Relaxed surfaces of Ca6TiO8 (Fm-3m)

Miller indices refer to the conventional cell with roughly a = 9.5 Å. A slab's termination, or an adsorbate's site, needn't be the most stable one. Unless it was free, the lattice is the bulk crystal's, which may come from another functional.

A (100) slab (18 Ca, 24 O and 3 Ti atoms), relaxed in r2SCAN with the first 15 atoms held:
45
Lattice="6.6581 0 0 0 6.6581 0 0 0 27.1375" pbc="T T F"
O 3.329 3.329 12.218
O 3.329 0 12.566
Ca 1.665 1.665 12.566
Ca 4.994 1.665 12.566
O 0 3.329 12.566
Ca 1.665 4.994 12.566
Ca 4.994 4.994 12.566
O 0 0 12.913
Ti 0 0 14.92
Ca 3.329 0 14.92
O 1.419 1.419 14.92
O 5.239 1.419 14.92
Ca 0 3.329 14.92
O 1.419 5.239 14.92
O 5.239 5.239 14.92
O 0 0 7.678
O 3.329 0 7.91
Ca 1.626 1.626 7.917
Ca 5.032 1.626 7.917
O 0 3.329 7.91
Ca 1.626 5.032 7.917
Ca 5.032 5.032 7.917
O 3.329 3.329 8.163
Ca 3.329 0 10.214
O 1.915 1.915 10.211
O 4.743 1.915 10.211
Ca 0 3.329 10.214
Ti 3.329 3.329 10.203
O 1.915 4.743 10.211
O 4.743 4.743 10.211
O 0 0 16.921
O 3.329 0 17.311
Ca 1.64 1.64 17.278
Ca 5.018 1.64 17.278
O 0 3.329 17.311
Ca 1.64 5.018 17.278
Ca 5.018 5.018 17.278
O 3.329 3.329 17.482
Ti 3.329 3.329 19.34
O 1.958 1.958 19.565
O 4.7 1.958 19.565
O 1.958 4.7 19.565
O 4.7 4.7 19.565
Ca 3.329 0 19.722
Ca 0 3.329 19.722

A (211) slab (36 Ca, 48 O and 6 Ti atoms), relaxed in r2SCAN:
90
Lattice="6.6581 0 0 0 16.3088 0 0 0 26.5521" pbc="T T F"
Ca 4.991 0.16 7.671
O 1.962 4.411 7.726
Ca 5.1 8.639 7.73
O 4.827 4.46 7.842
O 6.415 10.324 8.149
Ca 0.091 5.505 8.443
O 3.485 1.274 8.558
Ti 3.325 5.245 8.593
O 3.421 9.644 8.605
Ca 0.118 13.619 8.712
O 6.581 1.109 8.759
Ca 1.704 2.564 9.039
O 4.845 6.838 9.129
O 5.164 14.959 9.309
Ca 5.002 2.763 9.38
O 1.993 6.528 9.364
Ca 1.567 10.596 9.416
Ca 4.864 10.982 9.611
O 1.373 15.024 9.691
O 3.364 4.217 10.154
O 0.038 4.092 10.332
Ca 3.278 8.116 10.295
Ca 3.279 16.218 10.303
Ti 0.066 0.048 10.413
O 6.643 12.298 10.446
O 3.226 12.073 10.738
O 1.413 1.117 11.135
O 5.252 1.083 11.185
Ca 1.697 5.383 11.327
Ca 5.065 5.524 11.282
Ca 4.939 13.607 11.418
O 1.871 9.717 11.534
O 4.729 9.769 11.548
Ca 1.631 13.558 11.507
O 6.594 15.155 12.04
Ca 0.022 2.741 12.212
O 3.353 6.792 12.296
Ti 3.294 10.863 12.365
Ca 6.653 10.889 12.387
O 3.312 14.947 12.364
O 0.004 6.602 12.581
Ca 4.97 0.024 13.243
O 1.898 12.014 13.249
O 4.729 12.066 13.153
O 5.227 4.295 13.303
Ca 1.657 8.133 13.273
Ca 4.986 8.176 13.28
Ca 1.641 16.285 13.309
O 1.4 4.243 13.399
O 3.334 9.707 13.972
O 6.641 1.362 14.188
Ca 3.324 5.42 14.165
Ti 6.623 5.446 14.187
O 0.024 9.517 14.256
Ca 3.351 13.568 14.34
O 3.265 1.154 14.512
Ca 4.96 2.751 15.045
O 1.4 6.54 15.004
O 5.2 6.592 15.018
Ca 1.61 2.702 15.134
Ca 5.026 10.926 15.225
Ca 1.736 10.785 15.27
O 1.923 15.226 15.367
O 4.743 15.192 15.417
O 6.555 4.236 15.814
O 3.314 4.011 16.106
Ti 3.395 16.26 16.139
Ca 6.608 0.091 16.249
O 3.367 12.217 16.22
Ca 6.607 8.193 16.257
O 0.035 12.092 16.398
O 4.702 1.284 16.861
Ca 1.534 5.327 16.941
Ca 4.896 5.713 17.136
O 1.835 1.35 17.243
O 5.322 9.781 17.188
Ca 1.673 13.546 17.172
O 1.516 9.471 17.423
Ca 5.033 13.745 17.513
Ca 3.447 2.69 17.84
O 3.252 15.199 17.793
O 0.092 6.665 17.947
Ti 6.654 11.064 17.959
O 0.156 15.034 17.994
Ca 3.42 10.804 18.109
O 3.086 5.985 18.403
O 1.498 11.849 18.71
Ca 1.771 7.67 18.822
O 5.291 11.898 18.826
Ca 1.662 16.148 18.881

A (210) slab (30 Ca, 40 O and 5 Ti atoms), relaxed in r2SCAN with the first 30 atoms held:
75
Lattice="9.4159 0 0 -4.708 10.5273 0 0 0 24.9609" pbc="T T F"
O 4.708 3.9 10.824
Ca 2.354 4.211 10.979
Ca 7.062 4.211 10.979
O -2.354 9.475 10.979
Ca 0 9.475 10.979
O 2.354 9.475 10.979
Ca 4.708 9.475 10.979
O 0 4.522 11.135
O 4.708 1.208 11.721
Ca 2.354 1.053 12.032
Ca 7.062 1.053 12.032
O -2.006 6.316 12.032
Ti 0 6.316 12.032
O 2.006 6.316 12.032
O 0 0.897 12.343
O 0 8.111 12.929
Ca 0 3.158 13.085
O 2.354 3.158 13.085
Ca 4.708 3.158 13.085
O 7.062 3.158 13.085
Ca -2.354 8.422 13.085
Ca 2.354 8.422 13.085
O 4.708 8.733 13.24
O 0 5.419 13.826
Ti 0 0 14.137
O 2.006 0 14.137
O 7.41 0 14.137
Ca -2.354 5.264 14.137
Ca 2.354 5.264 14.137
O 4.708 5.108 14.448
O 0 3.453 7.676
O -2.924 8.534 7.771
O 2.924 8.534 7.771
Ca 2.194 3.241 7.896
Ca 7.222 3.241 7.896
O 4.708 3.073 8.144
Ti 4.708 8.653 8.162
Ca -2.272 10.481 8.843
Ca 2.272 10.481 8.843
O 2.371 5.201 8.936
Ca 4.708 5.179 8.948
O 7.045 5.201 8.936
Ca 0 5.275 8.885
O 4.708 10.303 8.892
O 4.708 0.274 9.078
O 4.708 7.521 9.645
O 2.684 2.066 9.812
Ti 4.708 2.075 9.804
O 6.732 2.066 9.812
Ca -2.305 7.328 9.802
Ca 2.305 7.328 9.802
O 0 7.237 10.184
O 0 1.768 15.081
Ca 2.356 2.129 15.338
Ca 7.06 2.129 15.338
O -2.379 7.308 15.324
O 2.379 7.308 15.324
Ca 0 7.366 15.326
Ca 4.708 7.408 15.333
O 4.708 2.424 15.55
O 4.708 9.61 15.97
Ti 4.708 4.33 16.087
Ca -2.256 9.53 16.144
Ca 2.256 9.53 16.144
O 2.764 4.211 16.156
O 6.652 4.211 16.156
O 0 9.48 16.327
Ca 0 0.956 17.224
O 4.708 5.859 17.202
O 2.319 0.91 17.255
Ca 4.708 0.911 17.3
O 7.097 0.91 17.255
Ca -2.162 5.944 17.302
Ca 2.162 5.944 17.302
O 0 6.198 17.265

A (311) slab (48 Ca, 64 O and 8 Ti atoms), relaxed in r2SCAN with the first 46 atoms held:
120
Lattice="11.5321 0 0 3.844 12.7492 0 0 0 26.376" pbc="T T F"
O 11.816 1.91 11.164
O 12.635 4.626 11.164
O 13.738 8.284 11.164
O 14.557 11.001 11.164
Ti 1.922 2.898 11.769
Ca 7.688 2.898 11.769
Ca 2.883 6.085 11.769
Ca 8.649 6.085 11.769
Ti 3.844 9.272 11.769
Ca 9.61 9.272 11.769
Ca 4.805 12.459 11.769
Ca 10.571 12.459 11.769
O 2.741 1.169 12.373
O 3.56 3.885 12.373
O 4.663 7.543 12.373
O 5.482 10.26 12.373
O 9.61 4.057 12.478
O 11.532 10.431 12.478
O 8.507 0.912 12.793
O 10.429 7.287 12.793
Ca 4.805 2.028 13.188
Ca 10.571 2.028 13.188
Ca 11.532 5.216 13.188
Ca 6.727 8.403 13.188
Ca 12.493 8.403 13.188
Ca 13.454 11.59 13.188
O 1.103 3.145 13.583
O 3.025 9.519 13.583
O 0 0 13.898
O 1.922 6.375 13.898
O 6.05 0.171 14.003
O 6.869 2.888 14.003
O 7.972 6.546 14.003
O 8.791 9.262 14.003
Ca 1.922 1.159 14.608
Ti 7.688 1.159 14.608
Ca 2.883 4.346 14.608
Ca 8.649 4.346 14.608
Ca 3.844 7.534 14.608
Ti 9.61 7.534 14.608
Ca 4.805 10.721 14.608
Ca 10.571 10.721 14.608
O 9.326 2.147 15.212
O 10.429 5.805 15.212
O 11.248 8.522 15.212
O 12.351 12.179 15.212
Ca 9.93 2.221 7.584
Ca 5.078 5.379 7.597
Ca 11.894 8.557 7.615
O 13.002 6.733 7.826
O 10.883 0.432 7.954
O 11.575 3.372 8.311
O 6.075 3.652 8.34
O 6.879 6.271 8.343
O 13.529 9.736 8.3
O 8.869 12.689 8.449
O 8.116 9.915 8.455
Ca 6.697 1.332 8.906
Ca 1.053 1.437 8.949
Ca 1.657 4.8 8.867
Ca 8.664 7.816 8.91
Ca 3.63 11.223 8.853
Ca 2.946 7.889 9.023
Ti 9.422 11.074 9.111
Ti 7.605 4.662 9.176
O 8.504 2.929 9.325
O 10.529 9.2 9.352
O 3.945 5.752 9.491
O 9.186 5.579 9.586
O 11.136 11.974 9.617
O 5.673 12.186 9.729
O 2.756 2.683 9.945
O 4.695 8.988 9.96
Ca 6.625 10.189 10.191
Ca 3.759 0.549 10.286
Ca 4.718 3.709 10.342
Ca 10.59 3.784 10.287
Ca 12.474 10.24 10.253
Ca 5.754 7.006 10.394
O 6.828 4.852 10.829
O 8.712 11.241 10.83
O 5.789 1.754 11.02
O 7.704 8.069 11.024
O 3.831 2.347 15.353
O 5.732 8.661 15.353
O 6.649 11.869 15.54
O 4.671 5.493 15.555
Ca 5.808 3.378 16.031
Ca 6.757 6.697 15.982
Ca 4.868 0.216 16.098
Ca 10.624 0.305 16.101
Ca 12.513 6.765 16.113
Ca 7.795 9.836 16.182
O 6.872 1.442 16.434
O 8.746 7.766 16.414
O 9.696 10.963 16.65
O 1.169 1.078 16.761
O 3.13 7.406 16.788
O 7.579 4.663 16.881
O 4.041 11.172 16.979
O 2.195 4.828 17.094
Ti 3.921 5.763 17.212
Ti 5.957 12.118 17.254
Ca 9.572 5.883 17.354
Ca 11.474 12.205 17.416
Ca 2.854 2.492 17.471
Ca 8.971 2.575 17.495
Ca 4.785 8.983 17.463
Ca 10.844 9.059 17.545
O 3.465 0.412 17.923
O 6.407 10.434 17.923
O 4.644 4.072 18.031
O 5.418 6.699 18.04
O 9.501 0.523 18.079
O 11.418 6.877 18.063
O 12.312 10.408 18.416
O 10.175 4.119 18.558
Ca 6.426 4.954 18.778
Ca 12.083 4.996 18.792
Ca 14.121 11.395 18.751

A (100) slab (30 Ca, 40 O and 5 Ti atoms), relaxed in r2SCAN with the first 30 atoms held:
75
Lattice="6.6581 0 0 0 6.6581 0 0 0 36.5534" pbc="T T F"
Ti 0 0 14.92
Ca 3.329 0 14.92
O 1.419 1.419 14.92
O 5.239 1.419 14.92
Ca 0 3.329 14.92
O 1.419 5.239 14.92
O 5.239 5.239 14.92
O 0 0 16.926
O 3.329 0 17.273
Ca 1.665 1.665 17.273
Ca 4.994 1.665 17.273
O 0 3.329 17.273
Ca 1.665 4.994 17.273
Ca 4.994 4.994 17.273
O 3.329 3.329 17.621
Ca 3.329 0 19.627
O 1.91 1.91 19.627
O 4.748 1.91 19.627
Ca 0 3.329 19.627
Ti 3.329 3.329 19.627
O 1.91 4.748 19.627
O 4.748 4.748 19.627
O 3.329 3.329 21.634
O 3.329 0 21.981
Ca 1.665 1.665 21.981
Ca 4.994 1.665 21.981
O 0 3.329 21.981
Ca 1.665 4.994 21.981
Ca 4.994 4.994 21.981
O 0 0 22.329
O 0 0 7.676
O 3.329 0 7.911
Ca 1.626 1.626 7.916
Ca 5.032 1.626 7.916
O 0 3.329 7.911
Ca 1.626 5.032 7.916
Ca 5.032 5.032 7.916
O 3.329 3.329 8.16
Ca 3.329 0 10.214
O 1.915 1.915 10.209
O 4.743 1.915 10.209
Ca 0 3.329 10.214
Ti 3.329 3.329 10.2
O 1.915 4.743 10.209
O 4.743 4.743 10.209
O 3.329 3.329 12.206
O 3.329 0 12.572
Ca 1.665 1.665 12.565
Ca 4.993 1.665 12.565
O 0 3.329 12.572
Ca 1.665 4.993 12.565
Ca 4.993 4.993 12.565
O 0 0 12.912
Ti 0 0 24.317
Ca 3.329 0 24.348
O 1.416 1.416 24.33
O 5.242 1.416 24.33
Ca 0 3.329 24.348
O 1.416 5.242 24.33
O 5.242 5.242 24.33
O 0 0 26.336
O 3.329 0 26.726
Ca 1.638 1.638 26.694
Ca 5.02 1.638 26.694
O 0 3.329 26.726
Ca 1.638 5.02 26.694
Ca 5.02 5.02 26.694
O 3.329 3.329 26.895
Ti 3.329 3.329 28.754
O 1.958 1.958 28.98
O 4.7 1.958 28.98
O 1.958 4.7 28.98
O 4.7 4.7 28.98
Ca 3.329 0 29.139
Ca 0 3.329 29.139
